Relaxed structures from a DFT study of an adlayer of AlF on Al/Ir-terminated IrAl(110)

They can include metastable forms and reference structures, such as a clean host or a free molecule. Learned potentials proposed many of the starting structures, and made any amorphous part.

A slab (Al33FIr32), relaxed in rev-vdW-DF2 with the first 32 atoms held:
66
Lattice="10.4141 0 0 -3.4714 9.8185 0 0 0 22.5" pbc="T T F"
Ir 0.868 1.227 6
Al 3.471 1.227 6
Ir 6.075 1.227 6
Al 8.678 1.227 6
Al 0 3.682 6
Ir 2.603 3.682 6
Al 5.207 3.682 6
Ir 7.81 3.682 6
Ir -0.868 6.136 6
Al 1.736 6.136 6
Ir 4.339 6.136 6
Al 6.943 6.136 6
Al -1.736 8.591 6
Ir 0.868 8.591 6
Al 3.471 8.591 6
Ir 6.075 8.591 6
Al 0 0 8.126
Ir 2.603 0 8.126
Al 5.207 0 8.126
Ir 7.81 0 8.126
Ir -0.868 2.455 8.126
Al 1.736 2.455 8.126
Ir 4.339 2.455 8.126
Al 6.943 2.455 8.126
Al -1.736 4.909 8.126
Ir 0.868 4.909 8.126
Al 3.471 4.909 8.126
Ir 6.075 4.909 8.126
Ir -2.603 7.364 8.126
Al 0 7.364 8.126
Ir 2.603 7.364 8.126
Al 5.207 7.364 8.126
Ir 6.058 1.204 10.172
Ir 0.831 1.253 10.222
Ir 2.603 3.682 10.204
Ir 7.81 3.683 10.198
Ir 4.375 6.111 10.222
Ir -0.852 6.16 10.172
Ir 0.867 8.591 10.192
Ir 6.074 8.592 10.204
Al 3.45 1.226 10.267
Al 8.681 1.231 10.316
Al -0.003 3.678 10.316
Al 5.208 3.686 10.316
Al 1.756 6.138 10.267
Al 6.939 6.134 10.316
Al -1.742 8.612 10.267
Al 3.477 8.571 10.267
Ir 2.578 0.018 12.275
Al 6.828 2.294 12.311
Ir 4.279 2.427 12.284
Ir 0.926 4.938 12.284
Al -1.623 5.07 12.311
Ir 2.627 7.347 12.275
Ir -2.597 7.43 12.284
Ir 4.331 9.754 12.284
Ir 9.44 2.529 12.419
Ir 6.177 4.837 12.418
Al 0.034 7.414 12.534
Al 1.7 9.77 12.534
Al 10.389 0.06 12.552
Al 1.67 2.459 12.552
Al 3.533 4.907 12.552
Al 5.23 7.306 12.552
Al 7.799 3.69 14.224
F 7.801 3.688 15.88

A slab (Al36F4Ir32), relaxed in rev-vdW-DF2 with the first 32 atoms held:
72
Lattice="10.4141 0 0 -3.4714 9.8185 0 0 0 22.5" pbc="T T F"
Ir 0.868 1.227 6
Al 3.471 1.227 6
Ir 6.075 1.227 6
Al 8.678 1.227 6
Al 0 3.682 6
Ir 2.603 3.682 6
Al 5.207 3.682 6
Ir 7.81 3.682 6
Ir -0.868 6.136 6
Al 1.736 6.136 6
Ir 4.339 6.136 6
Al 6.943 6.136 6
Al -1.736 8.591 6
Ir 0.868 8.591 6
Al 3.471 8.591 6
Ir 6.075 8.591 6
Al 0 0 8.126
Ir 2.603 0 8.126
Al 5.207 0 8.126
Ir 7.81 0 8.126
Ir -0.868 2.455 8.126
Al 1.736 2.455 8.126
Ir 4.339 2.455 8.126
Al 6.943 2.455 8.126
Al -1.736 4.909 8.126
Ir 0.868 4.909 8.126
Al 3.471 4.909 8.126
Ir 6.075 4.909 8.126
Ir -2.603 7.364 8.126
Al 0 7.364 8.126
Ir 2.603 7.364 8.126
Al 5.207 7.364 8.126
Ir 0.874 1.237 10.216
Ir 6.068 1.218 10.216
Ir 2.597 3.673 10.216
Ir 7.817 3.691 10.216
Ir -0.875 6.127 10.216
Ir 4.346 6.146 10.216
Ir 0.874 8.601 10.216
Ir 6.068 8.582 10.216
Al 3.471 1.227 10.269
Al 8.678 1.228 10.284
Al 0 3.682 10.269
Al 5.207 3.682 10.284
Al 1.736 6.137 10.284
Al 6.943 6.137 10.269
Al -1.736 8.591 10.284
Al 3.471 8.591 10.269
Al 0 0 12.352
Ir 7.815 0.005 12.362
Ir 9.543 2.45 12.362
Ir 4.343 2.46 12.362
Al 6.943 2.455 12.354
Ir 0.872 4.915 12.362
Al 3.471 4.909 12.352
Ir 6.071 4.904 12.362
Ir -2.6 7.37 12.362
Al 0 7.364 12.354
Ir 2.6 7.359 12.362
Ir -0.872 9.814 12.362
Al 5.207 0 12.613
Al 1.736 2.455 12.613
Al -1.736 4.909 12.613
Al 5.207 7.364 12.613
Al 8.681 1.226 14.303
Al 5.205 3.684 14.303
Al 1.739 6.135 14.303
Al -1.738 8.594 14.303
F 8.69 1.222 15.954
F 5.201 3.689 15.954
F 1.748 6.131 15.954
F -1.742 8.598 15.954

A slab (Al36F4Ir32), relaxed in rev-vdW-DF2 with the first 32 atoms held:
72
Lattice="10.4141 0 0 -3.4714 9.8185 0 0 0 22.5" pbc="T T F"
Ir 0.868 1.227 6
Al 3.471 1.227 6
Ir 6.075 1.227 6
Al 8.678 1.227 6
Al 0 3.682 6
Ir 2.603 3.682 6
Al 5.207 3.682 6
Ir 7.81 3.682 6
Ir -0.868 6.136 6
Al 1.736 6.136 6
Ir 4.339 6.136 6
Al 6.943 6.136 6
Al -1.736 8.591 6
Ir 0.868 8.591 6
Al 3.471 8.591 6
Ir 6.075 8.591 6
Al 0 0 8.126
Ir 2.603 0 8.126
Al 5.207 0 8.126
Ir 7.81 0 8.126
Ir -0.868 2.455 8.126
Al 1.736 2.455 8.126
Ir 4.339 2.455 8.126
Al 6.943 2.455 8.126
Al -1.736 4.909 8.126
Ir 0.868 4.909 8.126
Al 3.471 4.909 8.126
Ir 6.075 4.909 8.126
Ir -2.603 7.364 8.126
Al 0 7.364 8.126
Ir 2.603 7.364 8.126
Al 5.207 7.364 8.126
Ir 0.868 1.227 10.218
Ir 6.075 1.227 10.218
Ir 2.603 3.682 10.218
Ir 7.81 3.682 10.218
Ir -0.868 6.137 10.218
Ir 4.339 6.137 10.218
Ir 0.867 8.591 10.218
Ir 6.074 8.591 10.218
Al 3.471 1.228 10.271
Al 8.678 1.228 10.271
Al 0 3.682 10.28
Al 5.207 3.682 10.28
Al 1.735 6.137 10.271
Al 6.942 6.137 10.271
Al -1.736 8.591 10.28
Al 3.471 8.591 10.28
Ir -0.842 2.492 12.355
Ir 4.365 2.492 12.355
Ir 0.841 4.872 12.355
Ir 6.048 4.872 12.355
Ir -2.578 7.401 12.354
Ir 2.629 7.401 12.354
Ir -0.895 9.781 12.355
Ir 4.312 9.781 12.356
Al 5.137 0.05 12.465
Al 10.344 0.05 12.465
Al 1.805 2.405 12.465
Al 7.012 2.405 12.465
Al 3.401 4.959 12.465
Al 8.608 4.959 12.465
Al 0.069 7.315 12.465
Al 5.277 7.315 12.465
Al -0.001 3.683 14.322
Al 5.207 3.682 14.322
Al -1.738 8.59 14.322
Al 3.469 8.589 14.322
F -0.001 3.682 15.973
F 5.207 3.681 15.973
F -1.741 8.587 15.973
F 3.464 8.586 15.973

A slab (Al36F4Ir32), relaxed in rev-vdW-DF2 with the first 32 atoms held:
72
Lattice="10.4141 0 0 -3.4714 9.8185 0 0 0 22.5" pbc="T T F"
Ir 0.868 1.227 6
Al 3.471 1.227 6
Ir 6.075 1.227 6
Al 8.678 1.227 6
Al 0 3.682 6
Ir 2.603 3.682 6
Al 5.207 3.682 6
Ir 7.81 3.682 6
Ir -0.868 6.136 6
Al 1.736 6.136 6
Ir 4.339 6.136 6
Al 6.943 6.136 6
Al -1.736 8.591 6
Ir 0.868 8.591 6
Al 3.471 8.591 6
Ir 6.075 8.591 6
Al 0 0 8.126
Ir 2.603 0 8.126
Al 5.207 0 8.126
Ir 7.81 0 8.126
Ir -0.868 2.455 8.126
Al 1.736 2.455 8.126
Ir 4.339 2.455 8.126
Al 6.943 2.455 8.126
Al -1.736 4.909 8.126
Ir 0.868 4.909 8.126
Al 3.471 4.909 8.126
Ir 6.075 4.909 8.126
Ir -2.603 7.364 8.126
Al 0 7.364 8.126
Ir 2.603 7.364 8.126
Al 5.207 7.364 8.126
Ir 0.865 1.221 10.216
Ir 6.063 1.245 10.241
Ir 2.624 3.676 10.241
Ir 7.806 3.679 10.22
Ir -0.85 6.129 10.212
Ir 4.338 6.131 10.22
Al -1.749 8.573 10.25
Ir 0.863 8.587 10.216
Ir 6.062 8.606 10.212
Al 3.465 1.218 10.277
Al 8.685 1.224 10.27
Al -0.006 3.686 10.281
Al 5.209 3.684 10.277
Al 1.731 6.142 10.27
Al 6.957 6.157 10.266
Al 3.478 8.587 10.281
Ir 6.052 4.877 12.344
Ir -2.579 7.398 12.288
Ir -0.877 9.806 12.349
Ir -0.847 2.477 12.354
Al 1.726 2.455 12.359
Ir 0.826 4.909 12.364
Al 8.608 4.951 12.445
Al 5.27 7.311 12.445
Ir 2.618 7.391 12.354
Al 1.74 9.809 12.359
Ir 4.353 9.779 12.364
Al 7.024 2.404 12.466
Ir 4.34 2.456 12.495
Al 3.396 4.968 12.465
Al 0.001 0.026 12.594
Al 0.024 7.374 12.594
Al 3.369 1.084 14.336
Al -0.008 3.677 14.312
Al 3.47 8.582 14.312
Al 5.301 3.815 14.356
F 3.35 1.075 15.985
F 0.023 3.648 15.963
F 5.31 3.832 16.005
F 3.426 8.606 15.963

A slab (Al38F6Ir32), relaxed in rev-vdW-DF2 with the first 32 atoms held:
76
Lattice="10.4141 0 0 -3.4714 9.8185 0 0 0 22.5" pbc="T T F"
Ir 0.868 1.227 6
Al 3.471 1.227 6
Ir 6.075 1.227 6
Al 8.678 1.227 6
Al 0 3.682 6
Ir 2.603 3.682 6
Al 5.207 3.682 6
Ir 7.81 3.682 6
Ir -0.868 6.136 6
Al 1.736 6.136 6
Ir 4.339 6.136 6
Al 6.943 6.136 6
Al -1.736 8.591 6
Ir 0.868 8.591 6
Al 3.471 8.591 6
Ir 6.075 8.591 6
Al 0 0 8.126
Ir 2.603 0 8.126
Al 5.207 0 8.126
Ir 7.81 0 8.126
Ir -0.868 2.455 8.126
Al 1.736 2.455 8.126
Ir 4.339 2.455 8.126
Al 6.943 2.455 8.126
Al -1.736 4.909 8.126
Ir 0.868 4.909 8.126
Al 3.471 4.909 8.126
Ir 6.075 4.909 8.126
Ir -2.603 7.364 8.126
Al 0 7.364 8.126
Ir 2.603 7.364 8.126
Al 5.207 7.364 8.126
Ir 0.858 1.205 10.214
Al 3.488 1.239 10.23
Al -0.032 3.664 10.248
Ir 2.628 3.692 10.224
Ir -0.878 6.115 10.214
Al 1.753 6.148 10.23
Al -1.768 8.573 10.248
Ir 0.892 8.601 10.224
Ir 6.065 1.245 10.278
Al 8.682 1.234 10.291
Al 5.217 3.679 10.284
Ir 7.807 3.678 10.263
Al 6.946 6.143 10.291
Ir 4.329 6.154 10.278
Al 3.481 8.588 10.284
Ir 6.072 8.588 10.263
Al 1.727 2.457 12.188
Al -0.009 7.366 12.188
Ir 2.604 0.019 12.351
Al 5.196 0.003 12.409
Ir -0.812 2.529 12.445
Ir 0.868 4.928 12.351
Al 3.461 4.912 12.409
Ir 6.051 4.851 12.398
Ir -2.547 7.438 12.445
Ir 4.315 9.761 12.398
Al 10.361 0.043 12.507
Al 7.029 2.406 12.476
Al 8.625 4.952 12.507
Al 5.293 7.315 12.476
Ir 4.306 2.423 12.555
Ir 2.571 7.332 12.555
Al 2.959 1.346 14.377
Al 0.411 3.51 14.352
Al 5.287 3.772 14.382
Al 1.223 6.256 14.377
Al -1.324 8.419 14.352
Al 3.551 8.681 14.382
F 1.717 2.444 15.194
F -0.019 7.353 15.193
F 0.849 4.894 15.587
F -0.887 9.803 15.587
F 5.154 3.745 16.044
F 3.418 8.655 16.044

A slab (Al38F6Ir32), relaxed in rev-vdW-DF2 with the first 32 atoms held:
76
Lattice="10.4141 0 0 -3.4714 9.8185 0 0 0 22.5" pbc="T T F"
Ir 0.868 1.227 6
Al 3.471 1.227 6
Ir 6.075 1.227 6
Al 8.678 1.227 6
Al 0 3.682 6
Ir 2.603 3.682 6
Al 5.207 3.682 6
Ir 7.81 3.682 6
Ir -0.868 6.136 6
Al 1.736 6.136 6
Ir 4.339 6.136 6
Al 6.943 6.136 6
Al -1.736 8.591 6
Ir 0.868 8.591 6
Al 3.471 8.591 6
Ir 6.075 8.591 6
Al 0 0 8.126
Ir 2.603 0 8.126
Al 5.207 0 8.126
Ir 7.81 0 8.126
Ir -0.868 2.455 8.126
Al 1.736 2.455 8.126
Ir 4.339 2.455 8.126
Al 6.943 2.455 8.126
Al -1.736 4.909 8.126
Ir 0.868 4.909 8.126
Al 3.471 4.909 8.126
Ir 6.075 4.909 8.126
Ir -2.603 7.364 8.126
Al 0 7.364 8.126
Ir 2.603 7.364 8.126
Al 5.207 7.364 8.126
Ir 0.851 1.217 10.243
Al 3.494 1.241 10.247
Al -0.006 3.675 10.233
Ir 2.601 3.709 10.212
Ir -0.875 6.11 10.212
Al 1.746 6.142 10.229
Al -1.755 8.584 10.247
Ir 0.889 8.608 10.235
Ir 6.117 1.209 10.279
Al 8.681 1.23 10.282
Ir 7.865 3.639 10.273
Al 5.225 3.701 10.263
Al 6.921 6.109 10.259
Ir 4.287 6.177 10.272
Al 3.472 8.588 10.283
Ir 6.041 8.604 10.284
Al 1.778 2.451 12.212
Al -0.012 7.358 12.174
Ir 6.075 4.905 12.295
Al 5.192 0.025 12.413
Ir 4.31 2.423 12.365
Ir 0.873 4.911 12.374
Ir -2.576 7.37 12.374
Al -3.446 9.801 12.401
Ir 2.61 0 12.451
Al 6.86 2.516 12.483
Al 3.534 4.851 12.508
Al 8.616 4.94 12.502
Al 5.273 7.285 12.467
Ir -0.827 2.495 12.558
Ir 2.576 7.327 12.563
Ir 4.347 9.815 12.56
Al -1.453 8.3 14.286
Al 8.698 1.288 14.435
Al 3.324 1.516 14.41
Al 0.559 3.541 14.389
Al 1.184 6.29 14.39
Al 3.492 8.514 14.446
F 1.836 2.499 15.148
F -0.097 7.366 15.202
F 0.854 4.922 15.621
F 3.927 0.879 15.839
F 8.882 1.323 16.089
F 3.523 8.363 16.1

A slab (Al38F6Ir32), relaxed in rev-vdW-DF2 with the first 32 atoms held:
76
Lattice="10.4141 0 0 -3.4714 9.8185 0 0 0 22.5" pbc="T T F"
Ir 0.868 1.227 6
Al 3.471 1.227 6
Ir 6.075 1.227 6
Al 8.678 1.227 6
Al 0 3.682 6
Ir 2.603 3.682 6
Al 5.207 3.682 6
Ir 7.81 3.682 6
Ir -0.868 6.136 6
Al 1.736 6.136 6
Ir 4.339 6.136 6
Al 6.943 6.136 6
Al -1.736 8.591 6
Ir 0.868 8.591 6
Al 3.471 8.591 6
Ir 6.075 8.591 6
Al 0 0 8.126
Ir 2.603 0 8.126
Al 5.207 0 8.126
Ir 7.81 0 8.126
Ir -0.868 2.455 8.126
Al 1.736 2.455 8.126
Ir 4.339 2.455 8.126
Al 6.943 2.455 8.126
Al -1.736 4.909 8.126
Ir 0.868 4.909 8.126
Al 3.471 4.909 8.126
Ir 6.075 4.909 8.126
Ir -2.603 7.364 8.126
Al 0 7.364 8.126
Ir 2.603 7.364 8.126
Al 5.207 7.364 8.126
Ir 0.869 1.202 10.233
Al 3.482 1.232 10.25
Ir 2.622 3.687 10.225
Ir -0.874 6.115 10.208
Al 1.752 6.147 10.232
Ir 0.884 8.611 10.235
Ir 6.065 1.24 10.273
Al 8.683 1.233 10.294
Al -0.025 3.662 10.254
Al 5.218 3.68 10.27
Ir 7.815 3.673 10.255
Al 6.941 6.136 10.257
Ir 4.322 6.158 10.269
Al -1.758 8.588 10.253
Al 3.479 8.591 10.287
Ir 6.071 8.591 10.258
Al 1.749 2.451 12.223
Al -0.005 7.356 12.177
Al 5.2 0.016 12.424
Ir -0.805 2.53 12.448
Ir 0.872 4.927 12.356
Al 3.461 4.917 12.401
Ir 6.06 4.864 12.365
Ir -2.574 7.389 12.385
Ir 4.314 9.757 12.402
Ir 2.599 0.015 12.455
Al 10.351 0.04 12.503
Ir 4.329 2.446 12.511
Al 7.033 2.407 12.472
Al 8.629 4.931 12.505
Al 5.273 7.311 12.467
Ir 2.568 7.334 12.565
Al -1.425 8.285 14.291
Al 0.428 3.502 14.364
Al 5.296 3.801 14.351
Al 1.206 6.269 14.388
Al 3.563 8.676 14.398
Al 3.158 1.419 14.463
F 1.74 2.464 15.145
F -0.08 7.359 15.199
F 0.832 4.906 15.587
F 3.654 0.668 15.88
F 5.13 3.852 16.005
F 3.573 8.557 16.056

A slab (Al40F8Ir32), relaxed in rev-vdW-DF2 with the first 32 atoms held:
80
Lattice="10.4141 0 0 -3.4714 9.8185 0 0 0 22.5" pbc="T T F"
Ir 0.868 1.227 6
Al 3.471 1.227 6
Ir 6.075 1.227 6
Al 8.678 1.227 6
Al 0 3.682 6
Ir 2.603 3.682 6
Al 5.207 3.682 6
Ir 7.81 3.682 6
Ir -0.868 6.136 6
Al 1.736 6.136 6
Ir 4.339 6.136 6
Al 6.943 6.136 6
Al -1.736 8.591 6
Ir 0.868 8.591 6
Al 3.471 8.591 6
Ir 6.075 8.591 6
Al 0 0 8.126
Ir 2.603 0 8.126
Al 5.207 0 8.126
Ir 7.81 0 8.126
Ir -0.868 2.455 8.126
Al 1.736 2.455 8.126
Ir 4.339 2.455 8.126
Al 6.943 2.455 8.126
Al -1.736 4.909 8.126
Ir 0.868 4.909 8.126
Al 3.471 4.909 8.126
Ir 6.075 4.909 8.126
Ir -2.603 7.364 8.126
Al 0 7.364 8.126
Ir 2.603 7.364 8.126
Al 5.207 7.364 8.126
Al 8.667 1.229 10.243
Al 1.728 6.138 10.247
Ir 4.352 6.141 10.239
Al -1.723 8.598 10.216
Ir 0.858 8.584 10.249
Al 3.461 8.582 10.224
Ir 6.068 8.582 10.232
Al 3.472 1.238 10.258
Ir 6.075 1.243 10.257
Ir 0.861 1.255 10.258
Al -0.004 3.69 10.28
Ir 2.588 3.68 10.266
Al 5.219 3.674 10.265
Ir 7.825 3.662 10.312
Ir -0.857 6.134 10.282
Al 6.948 6.117 10.258
Al 3.523 4.92 12.234
Al -3.467 9.81 12.23
Al 5.189 0.01 12.265
Al 1.741 2.431 12.414
Al -1.713 4.923 12.382
Ir -2.576 7.417 12.402
Ir 2.599 7.353 12.444
Al 5.2 7.378 12.39
Ir 4.304 9.776 12.414
Ir 2.605 0.004 12.459
Al 6.893 2.446 12.492
Ir 4.328 2.471 12.513
Ir 0.876 4.907 12.539
Ir 6.118 4.943 12.474
Al 0.021 7.372 12.456
Ir 9.508 2.397 12.576
Al 7.051 6.179 14.342
Al 8.907 0.777 14.405
Al -0.052 3.729 14.428
Al 3.654 0.77 14.543
Al 2.498 5.934 14.489
Al -2.105 8.768 14.493
Al 3.129 8.834 14.495
Al 3.974 3.704 14.623
F 1.696 9.778 15.206
F 6.896 9.792 15.185
F 7.77 0.03 15.644
F 7.725 7.314 15.637
F 3.594 2.178 15.712
F 2.9 7.41 15.66
F -0.904 9.475 15.668
F -0.138 3.713 16.1

A slab (Al40F8Ir32), relaxed in rev-vdW-DF2 with the first 32 atoms held:
80
Lattice="10.4141 0 0 -3.4714 9.8185 0 0 0 22.5" pbc="T T F"
Ir 0.868 1.227 6
Al 3.471 1.227 6
Ir 6.075 1.227 6
Al 8.678 1.227 6
Al 0 3.682 6
Ir 2.603 3.682 6
Al 5.207 3.682 6
Ir 7.81 3.682 6
Ir -0.868 6.136 6
Al 1.736 6.136 6
Ir 4.339 6.136 6
Al 6.943 6.136 6
Al -1.736 8.591 6
Ir 0.868 8.591 6
Al 3.471 8.591 6
Ir 6.075 8.591 6
Al 0 0 8.126
Ir 2.603 0 8.126
Al 5.207 0 8.126
Ir 7.81 0 8.126
Ir -0.868 2.455 8.126
Al 1.736 2.455 8.126
Ir 4.339 2.455 8.126
Al 6.943 2.455 8.126
Al -1.736 4.909 8.126
Ir 0.868 4.909 8.126
Al 3.471 4.909 8.126
Ir 6.075 4.909 8.126
Ir -2.603 7.364 8.126
Al 0 7.364 8.126
Ir 2.603 7.364 8.126
Al 5.207 7.364 8.126
Ir 0.859 1.216 10.232
Ir 6.073 1.225 10.235
Ir 2.604 3.699 10.234
Ir -0.877 6.125 10.232
Ir 4.338 6.135 10.235
Ir 0.868 8.608 10.234
Al 3.488 1.237 10.264
Al 8.682 1.236 10.284
Al -0.016 3.674 10.256
Al 5.206 3.683 10.277
Ir 7.821 3.681 10.261
Al 1.753 6.146 10.264
Al 6.946 6.145 10.284
Al -1.752 8.584 10.256
Al 3.471 8.592 10.277
Ir 6.085 8.591 10.261
Al 1.719 2.441 12.237
Al -0.017 7.35 12.237
Al 6.899 2.411 12.345
Al 5.164 7.32 12.345
Al -0.005 0.038 12.444
Ir 4.303 2.404 12.436
Al -1.74 4.948 12.444
Ir 0.86 4.884 12.428
Ir 6.078 4.902 12.406
Ir 2.568 7.313 12.437
Ir -0.875 9.793 12.428
Ir 4.342 9.812 12.406
Ir -0.864 2.482 12.52
Al 3.509 4.879 12.478
Ir -2.599 7.392 12.521
Al 1.773 9.788 12.478
Al 3.191 1.445 14.366
Al 1.456 6.354 14.366
Al 0.638 3.632 14.536
Al -1.095 8.542 14.536
Al 6.555 4.109 14.627
Al 4.812 9.013 14.627
Al 8.477 2.322 14.748
Al 6.743 7.237 14.749
F 1.92 2.487 15.225
F 0.186 7.397 15.226
F 3.09 0.147 15.64
F 1.353 5.054 15.64
F 8.44 0.756 15.699
F 6.703 5.67 15.699
F -0.598 3.176 15.778
F -2.331 8.088 15.78

A slab (Al40F8Ir32), relaxed in rev-vdW-DF2 with the first 32 atoms held:
80
Lattice="10.4141 0 0 -3.4714 9.8185 0 0 0 22.5" pbc="T T F"
Ir 0.868 1.227 6
Al 3.471 1.227 6
Ir 6.075 1.227 6
Al 8.678 1.227 6
Al 0 3.682 6
Ir 2.603 3.682 6
Al 5.207 3.682 6
Ir 7.81 3.682 6
Ir -0.868 6.136 6
Al 1.736 6.136 6
Ir 4.339 6.136 6
Al 6.943 6.136 6
Al -1.736 8.591 6
Ir 0.868 8.591 6
Al 3.471 8.591 6
Ir 6.075 8.591 6
Al 0 0 8.126
Ir 2.603 0 8.126
Al 5.207 0 8.126
Ir 7.81 0 8.126
Ir -0.868 2.455 8.126
Al 1.736 2.455 8.126
Ir 4.339 2.455 8.126
Al 6.943 2.455 8.126
Al -1.736 4.909 8.126
Ir 0.868 4.909 8.126
Al 3.471 4.909 8.126
Ir 6.075 4.909 8.126
Ir -2.603 7.364 8.126
Al 0 7.364 8.126
Ir 2.603 7.364 8.126
Al 5.207 7.364 8.126
Al 3.477 1.24 10.226
Ir 6.087 1.237 10.247
Al 8.672 1.232 10.239
Ir 2.582 3.681 10.244
Al 5.221 3.675 10.244
Al 1.721 6.144 10.244
Ir 4.361 6.137 10.243
Al -1.729 8.586 10.239
Ir 0.856 8.582 10.246
Al 3.466 8.578 10.226
Ir 0.86 1.256 10.253
Al -0.01 3.697 10.283
Ir 7.822 3.671 10.316
Ir -0.88 6.147 10.316
Al 6.952 6.121 10.283
Ir 6.083 8.562 10.253
Al 0.001 0 12.212
Al 3.471 4.909 12.206
Al 1.736 9.817 12.252
Ir 2.627 0.035 12.415
Al 1.752 2.453 12.402
Ir 4.338 2.459 12.445
Al -1.735 4.907 12.413
Ir 2.606 7.358 12.445
Al 5.192 7.363 12.402
Ir 4.317 9.782 12.416
Al 6.908 2.437 12.478
Ir 0.869 4.911 12.52
Ir 6.074 4.906 12.521
Al 0.036 7.381 12.477
Ir 9.518 2.405 12.582
Ir -2.575 7.412 12.584
Al 8.938 0.786 14.411
Al 0.021 3.717 14.428
Al 6.931 6.092 14.428
Al -1.992 9.035 14.411
Al 3.786 0.964 14.495
Al 4.335 3.874 14.505
Al 2.617 5.947 14.507
Al 3.162 8.859 14.495
F 0 -0.001 15.225
F 5.209 -0.001 15.168
F 7.805 0.061 15.646
F -0.86 9.769 15.645
F 3.992 2.372 15.661
F 2.966 7.45 15.663
F 0.015 3.629 16.095
F 6.936 6.181 16.095

A slab (Al42F10Ir32), relaxed in rev-vdW-DF2 with the first 32 atoms held:
84
Lattice="10.4141 0 0 -3.4714 9.8185 0 0 0 22.5" pbc="T T F"
Ir 0.868 1.227 6
Al 3.471 1.227 6
Ir 6.075 1.227 6
Al 8.678 1.227 6
Al 0 3.682 6
Ir 2.603 3.682 6
Al 5.207 3.682 6
Ir 7.81 3.682 6
Ir -0.868 6.136 6
Al 1.736 6.136 6
Ir 4.339 6.136 6
Al 6.943 6.136 6
Al -1.736 8.591 6
Ir 0.868 8.591 6
Al 3.471 8.591 6
Ir 6.075 8.591 6
Al 0 0 8.126
Ir 2.603 0 8.126
Al 5.207 0 8.126
Ir 7.81 0 8.126
Ir -0.868 2.455 8.126
Al 1.736 2.455 8.126
Ir 4.339 2.455 8.126
Al 6.943 2.455 8.126
Al -1.736 4.909 8.126
Ir 0.868 4.909 8.126
Al 3.471 4.909 8.126
Ir 6.075 4.909 8.126
Ir -2.603 7.364 8.126
Al 0 7.364 8.126
Ir 2.603 7.364 8.126
Al 5.207 7.364 8.126
Ir 0.871 1.223 10.239
Al 3.475 1.225 10.222
Al 0.011 3.671 10.233
Ir 2.602 3.686 10.232
Ir -0.865 6.132 10.239
Al 1.739 6.134 10.222
Al -1.725 8.58 10.233
Ir 0.866 8.596 10.231
Ir 6.097 1.23 10.282
Al 8.677 1.218 10.282
Al 5.218 3.696 10.273
Ir 7.798 3.675 10.275
Ir 4.361 6.139 10.282
Al 6.941 6.127 10.282
Al 3.482 8.605 10.273
Ir 6.062 8.584 10.275
Al 8.678 4.893 12.292
Al 6.942 9.802 12.292
Ir -0.808 2.446 12.443
Al 1.762 2.443 12.418
Ir 4.313 2.427 12.357
Al 7.038 2.443 12.444
Al 3.501 4.83 12.367
Ir 0.876 4.894 12.398
Ir 2.577 7.337 12.356
Ir -2.544 7.356 12.443
Al 0.027 7.352 12.418
Al 5.302 7.352 12.445
Al 1.765 9.738 12.367
Ir -0.859 9.804 12.398
Ir 6.057 4.89 12.636
Ir 4.321 9.799 12.636
Al 3.889 0.912 14.368
Al 5.528 3.126 14.444
Al 2.153 5.821 14.368
Al 3.791 8.035 14.444
Al -0.113 4.136 14.507
Al -1.848 9.045 14.507
Al 9.461 1.379 14.605
Al 7.726 6.288 14.605
Al 6.58 0.844 14.857
Al 4.844 5.753 14.858
F 0.158 0.079 15.243
F -1.578 4.989 15.243
F 2.728 0.269 15.642
F -0.103 2.726 15.631
F 0.992 5.178 15.642
F -1.838 7.636 15.631
F 8.185 1.226 15.827
F 4.893 4.116 15.815
F 6.45 6.135 15.827
F 3.157 9.026 15.815

A slab (Al42F10Ir32), relaxed in rev-vdW-DF2 with the first 32 atoms held:
84
Lattice="10.4141 0 0 -3.4714 9.8185 0 0 0 22.5" pbc="T T F"
Ir 0.868 1.227 6
Al 3.471 1.227 6
Ir 6.075 1.227 6
Al 8.678 1.227 6
Al 0 3.682 6
Ir 2.603 3.682 6
Al 5.207 3.682 6
Ir 7.81 3.682 6
Ir -0.868 6.136 6
Al 1.736 6.136 6
Ir 4.339 6.136 6
Al 6.943 6.136 6
Al -1.736 8.591 6
Ir 0.868 8.591 6
Al 3.471 8.591 6
Ir 6.075 8.591 6
Al 0 0 8.126
Ir 2.603 0 8.126
Al 5.207 0 8.126
Ir 7.81 0 8.126
Ir -0.868 2.455 8.126
Al 1.736 2.455 8.126
Ir 4.339 2.455 8.126
Al 6.943 2.455 8.126
Al -1.736 4.909 8.126
Ir 0.868 4.909 8.126
Al 3.471 4.909 8.126
Ir 6.075 4.909 8.126
Ir -2.603 7.364 8.126
Al 0 7.364 8.126
Ir 2.603 7.364 8.126
Al 5.207 7.364 8.126
Al 1.737 6.138 10.221
Al 6.939 6.138 10.227
Ir -0.877 6.157 10.22
Al -1.727 8.6 10.239
Ir 0.868 8.601 10.249
Al 3.477 8.582 10.248
Ir 0.863 1.239 10.257
Al 3.471 1.245 10.287
Ir 6.065 1.245 10.274
Al 8.673 1.23 10.28
Al -0.018 3.671 10.254
Ir 2.621 3.665 10.279
Al 5.191 3.672 10.291
Ir 7.79 3.662 10.272
Ir 4.342 6.136 10.25
Ir 6.075 8.591 10.251
Al 0.002 0.024 12.295
Al 5.198 0.022 12.293
Al -1.68 4.917 12.277
Ir 0.856 4.92 12.338
Al 1.686 2.432 12.401
Al 6.919 2.377 12.44
Al 3.524 4.925 12.38
Ir 6.105 4.955 12.421
Ir 2.595 7.332 12.435
Ir -2.579 7.376 12.417
Al 0.015 7.363 12.412
Al 5.216 7.358 12.424
Ir -0.862 9.812 12.472
Ir 4.334 9.766 12.468
Ir 9.488 2.459 12.574
Ir 4.255 2.514 12.762
Al 7.396 5.902 14.39
Al 5.758 3.574 14.513
Al 0.139 3.962 14.459
Al 2.12 5.872 14.469
Al -2.12 8.599 14.513
Al 2.986 8.576 14.523
Al 8.819 0.392 14.624
Al 3.632 0.592 14.617
Al 8.189 3.228 14.897
Al 3.07 3.477 15.044
F 1.74 9.732 15.239
F 6.942 9.614 15.255
F 1.287 2.898 15.417
F 4.35 8.996 15.646
F -0.828 9.13 15.648
F 7.743 7.157 15.665
F 2.354 7.258 15.681
F 8.59 1.656 15.866
F 3.38 1.799 15.902
F 4.69 3.939 15.921
